Relaxed surfaces of BeB4O8H2 (P21)

Miller indices refer to the conventional cell with roughly a = 10.7 Å, b = 4.2 Å, c = 4.4 Å, beta = 90.5°. A slab's termination, or an adsorbate's site, needn't be the most stable one. Unless it was free, the lattice is the bulk crystal's, which may come from another functional.

A (10-1) slab (24 B, 6 Be, 12 H and 48 O atoms), relaxed in r2SCAN:
90
Lattice="4.2286 0 0 0 11.8594 0 0 0 26.5187" pbc="T T F"
O 3.615 3.244 6.925
H 4.196 2.415 6.977
Be 2.098 3.076 6.953
O 1.376 1.752 7.065
O 1.384 4.445 7.39
O 3.47 5.536 7.511
B 4.167 4.334 7.797
B 2.196 5.473 7.936
O 3.225 0.661 8.012
B 1.868 1.078 8.172
O 1.062 11.595 8.695
B 3.881 11.634 8.751
O 1.712 6.244 8.938
H 2.94 7.967 8.9
O 3.814 8.369 8.92
O 4.041 3.905 9.188
H 0.979 2.544 9.331
O 1.735 1.914 9.395
O 3.225 10.797 9.609
B 1.777 10.852 9.854
B 4.219 9.069 10.002
O 1.276 9.564 9.982
B 2.053 6.009 10.295
B 4.143 4.577 10.417
O 3.497 5.898 10.561
O 1.39 4.753 10.783
Be 2.038 1.444 10.888
H 1.865 7.959 10.991
O 1.545 11.696 11.1
O 3.611 1.415 11.235
O 1.516 7.066 11.171
O 3.762 8.678 11.336
O 3.495 3.748 11.54
Be 4.171 7.037 11.529
H 3.855 0.521 11.555
O 1.377 2.612 11.787
B 2.012 3.926 11.886
B 4.166 2.514 12.07
O 3.345 10.84 12.398
B 1.951 11.114 12.387
B 3.945 9.597 12.534
O 1.217 9.808 12.788
O 3.793 6.627 13.043
O 1.808 4.607 13.092
H 2.979 6.086 13.083
H 0.864 0.751 13.435
O 3.922 2.23 13.427
O 1.679 0.21 13.476
O 3.331 8.889 13.731
B 1.83 9.1 13.985
B 4.066 7.583 14.131
O 1.23 7.856 14.12
B 2.052 4.324 14.449
B 4.126 2.911 14.633
O 3.491 4.225 14.732
O 1.381 3.089 14.979
H 1.741 6.316 14.964
Be 2.057 11.66 14.989
O 1.648 10.019 15.183
O 1.497 5.423 15.283
O 3.631 11.631 15.347
O 3.66 7 15.419
H 3.98 10.738 15.527
Be 4.152 5.393 15.631
O 3.505 2.084 15.736
O 1.382 0.939 15.958
B 2.029 2.26 16.102
B 4.167 0.829 16.224
O 3.39 9.133 16.537
B 2.104 9.628 16.517
B 3.892 7.844 16.665
O 1.111 7.9 16.91
O 3.849 4.923 17.124
H 3.093 4.293 17.188
O 1.926 2.932 17.331
O 3.826 0.593 17.581
O 1.7 10.328 17.599
H 0.825 10.729 17.619
B 1.767 7.062 17.767
O 3.176 7.101 17.823
B 3.982 5.759 18.346
O 1.111 6.176 18.506
B 0.081 1.364 18.582
B 2.053 2.503 18.722
O 1.356 1.302 19.007
O 3.498 2.392 19.128
H 2.081 4.422 19.541
O 3.49 5.085 19.454
O 1.501 3.594 19.593
Be 4.212 3.761 19.566

A (201) slab (24 B, 6 Be, 12 H and 48 O atoms), relaxed in r2SCAN:
90
Lattice="4.2286 0 0 0 14.1531 0 0 0 23.6728" pbc="T T F"
H 1.514 12.736 6.689
O 1.601 3.364 7.18
O 3.387 1.803 7.303
O 3.435 8.675 7.329
O 1.683 10.277 7.289
B 2.081 2.137 7.496
H 0.667 5.647 7.594
B 2.157 9.027 7.579
O 1.448 12.621 7.642
O 1.622 5.679 7.773
B 2.056 4.323 8.094
O 1.299 1.231 8.187
B 2.013 11.311 8.158
O 1.352 8.14 8.289
B 4.127 1.405 8.431
O 3.43 4.341 8.406
O 3.447 11.508 8.435
Be 0.053 12.831 8.374
B 4.129 8.369 8.538
H 2.684 14.137 8.836
O 3.66 14.137 8.821
Be 2.032 6.76 8.904
O 3.604 7.083 9.058
B 4.021 3.776 9.524
O 1.29 4.03 9.525
O 1.334 11.175 9.499
O 3.942 9.364 9.572
B 4.081 10.726 9.553
O 3.823 2.257 9.672
H 3.879 6.876 9.975
H 1.889 1.614 10.213
O 1.64 6.213 10.469
B 1.879 4.721 10.692
O 1.738 13.104 10.714
O 3.398 4.436 10.758
O 3.471 11.364 10.769
B 1.986 11.731 10.783
H 0.837 8.679 10.897
O 1.513 1.297 11.05
Be 4.176 1.645 11.195
O 1.706 8.505 11.311
B 2.051 0.025 11.56
B 2.02 7.089 11.597
O 3.486 0.239 11.792
O 3.42 6.998 11.805
O 1.306 4.234 11.867
O 1.372 10.993 11.88
B 4.134 4.143 12.075
B 4.165 11.207 12.113
O 3.82 2.727 12.362
Be 2.062 9.587 12.478
O 3.627 9.935 12.623
H 2.951 2.553 12.776
O 1.284 6.796 12.915
B 4.1 13.653 12.889
O 1.357 14.021 12.903
B 3.994 6.511 12.981
O 3.853 12.281 12.959
O 3.755 5.019 13.204
H 4.004 9.618 13.46
H 1.765 4.356 13.697
O 1.709 8.975 14.001
B 1.967 0.506 14.12
O 1.828 1.868 14.101
O 3.404 7.202 14.148
B 1.906 7.456 14.149
O 3.448 0.057 14.174
O 1.49 4.149 14.615
Be 4.146 4.472 14.768
H 0.57 11.248 14.837
O 1.546 11.248 14.852
B 2.015 2.863 15.135
B 2.013 9.827 15.242
O 1.333 13.877 15.238
O 1.316 6.891 15.266
Be 2.167 12.553 15.298
O 3.466 3.092 15.384
O 3.414 10.001 15.486
B 4.127 14.074 15.515
B 4.171 6.909 15.578
O 3.736 5.553 15.9
O 3.562 12.764 16.031
B 0.043 2.205 16.094
H 2.781 5.585 16.079
B 4.196 9.095 16.177
O 1.32 2.557 16.344
O 3.797 0.955 16.383
O 1.273 9.429 16.37
O 3.715 7.868 16.493
H 3.628 12.649 16.984

A (101) slab (24 B, 6 Be, 12 H and 48 O atoms), relaxed in r2SCAN:
90
Lattice="4.2286 0 0 0 11.8613 0 0 0 25.8994" pbc="T T F"
H 0.587 4.487 6.977
O 1.563 4.46 6.975
O 3.325 2.923 7.158
B 2.033 3.196 7.321
O 3.433 7.541 7.403
B 2.169 7.861 7.769
O 1.698 9.107 7.89
O 3.722 0.69 8.007
B 3.859 2.009 8.167
O 1.265 2.452 8.217
O 1.347 6.764 8.156
H 2.06 0.008 8.273
Be 2.025 5.352 8.467
B 4.139 6.986 8.495
O 3.593 5.545 8.657
O 1.535 11.282 8.856
B 2.066 9.936 8.986
Be 4.2 11.548 9.111
O 3.511 10.03 9.253
O 3.355 2.549 9.54
H 3.852 5.109 9.496
B 1.869 2.808 9.608
O 1.602 4.3 9.75
O 3.989 7.654 9.747
B 4.143 9.02 10.108
O 1.392 9.38 10.234
O 1.27 2.009 10.543
O 3.824 0.412 10.608
B 4.096 1.834 10.728
H 0.835 6.623 10.778
H 2.995 0.056 10.983
B 1.966 4.843 11.095
O 1.671 6.269 11.161
O 3.357 4.673 11.295
O 3.502 9.212 11.48
B 2.012 9.548 11.597
O 3.729 2.385 12.05
O 1.807 10.867 12.021
H 1.753 1.548 12.248
B 3.941 3.863 12.264
O 1.226 4.178 12.283
O 1.381 8.501 12.416
Be 2.047 7.033 12.553
B 4.17 8.652 12.7
O 3.614 7.275 12.818
O 1.5 1.104 13.081
B 2.055 11.587 13.2
Be 4.161 1.346 13.347
O 3.495 11.739 13.483
O 3.341 4.201 13.617
B 1.827 4.515 13.635
H 3.868 6.831 13.651
O 1.614 5.994 13.85
O 3.921 9.373 13.879
B 4.127 10.692 14.302
O 1.388 11.028 14.42
O 1.243 3.706 14.604
O 3.785 2.11 14.738
B 4.08 3.536 14.804
H 0.881 8.323 14.916
H 2.949 1.756 15.121
B 1.982 6.545 15.172
O 1.71 7.967 15.291
O 3.384 6.37 15.357
O 3.506 10.86 15.666
B 2.028 11.22 15.791
O 3.716 4.079 16.15
O 1.874 0.724 16.152
B 3.983 5.571 16.291
H 1.737 3.27 16.404
O 1.241 5.83 16.36
O 1.397 10.21 16.646
Be 2.086 8.692 16.788
B 4.18 10.304 16.913
O 3.649 8.958 17.043
O 1.479 2.834 17.242
B 2.025 1.392 17.404
Be 4.139 3.026 17.433
H 4.174 8.371 17.626
O 3.462 1.614 17.744
O 3.38 5.927 17.683
B 1.745 6.37 17.733
O 1.607 7.688 17.893
O 3.813 11.133 18.009
B 0.054 0.517 18.13
O 1.319 0.837 18.496
B 4.147 5.182 18.578
O 1.211 5.456 18.741
H 2.702 3.891 18.922
O 3.677 3.919 18.924

A (001) slab (24 B, 6 Be, 12 H and 48 O atoms), relaxed in r2SCAN:
90
Lattice="4.2286 0 0 0 10.9911 0 0 0 25.666" pbc="T T F"
O 3.96 4.609 6.534
H 0.233 3.795 6.698
H 2.803 9.535 6.707
O 3.291 0.999 6.921
O 3.752 9.663 6.903
O 1.498 8.125 7.109
O 3.457 6.84 7.184
B 2.029 1.37 7.255
B 2.076 6.967 7.288
O 1.612 2.579 7.515
B 4.099 5.538 7.52
Be 0.028 8.273 7.575
B 3.935 10.951 7.603
O 1.218 0.22 7.776
O 1.388 5.841 7.805
O 3.476 5.183 8.891
Be 1.984 2.8 9.025
O 3.347 10.788 9.023
B 1.836 0.024 9.195
B 2.003 5.433 9.165
O 3.826 8.407 9.204
O 3.568 2.9 9.441
O 1.35 4.198 9.528
H 3.024 7.915 9.461
O 1.264 9.891 9.747
B 4.134 4.209 9.827
O 1.588 1.297 9.928
B 4.092 9.689 9.863
H 3.813 2.17 10.041
O 1.801 6.544 9.997
O 3.873 4.465 11.188
H 1.736 8.831 11.163
O 3.717 9.678 11.293
B 1.96 1.299 11.351
B 2.035 6.784 11.366
O 3.356 1.086 11.491
O 3.474 6.817 11.684
H 0.804 3.017 11.771
O 1.479 8.1 11.762
O 1.651 2.583 11.986
B 4.102 5.541 12.051
Be 4.141 8.237 12.112
B 3.938 10.961 12.076
O 1.222 0.233 12.215
O 1.365 5.799 12.269
O 3.479 5.196 13.397
O 3.337 10.762 13.451
B 1.824 0.033 13.59
Be 2.027 2.757 13.554
B 1.987 5.453 13.615
O 3.765 8.411 13.68
O 3.593 2.894 13.905
H 2.918 7.977 13.895
O 1.36 4.178 13.982
O 1.241 9.908 14.175
B 4.149 4.211 14.3
B 4.074 9.695 14.315
O 1.602 1.316 14.373
H 3.85 2.164 14.503
O 1.758 6.529 14.479
H 1.699 8.824 15.625
O 3.915 4.45 15.669
O 3.702 9.697 15.738
B 1.978 1.305 15.803
B 2.02 6.785 15.839
O 3.379 1.103 15.919
O 3.465 6.796 16.138
H 0.91 3.079 16.205
O 1.454 8.094 16.225
O 1.712 2.587 16.462
B 4.117 5.561 16.501
B 3.951 10.97 16.471
O 1.233 0.206 16.643
Be 4.098 8.194 16.641
O 1.362 5.812 16.775
O 3.502 5.154 17.861
O 3.332 10.774 17.89
B 1.821 0.043 18.063
Be 2.143 2.721 18.091
B 1.985 5.456 18.146
O 3.726 8.415 18.151
B 4.191 4.027 18.378
B 4.143 9.624 18.411
O 1.343 4.154 18.482
O 3.612 2.87 18.557
O 1.176 9.995 18.745
O 1.638 1.331 18.763
H 0.689 1.459 18.959
H 2.347 7.199 18.968
O 1.846 6.385 19.132
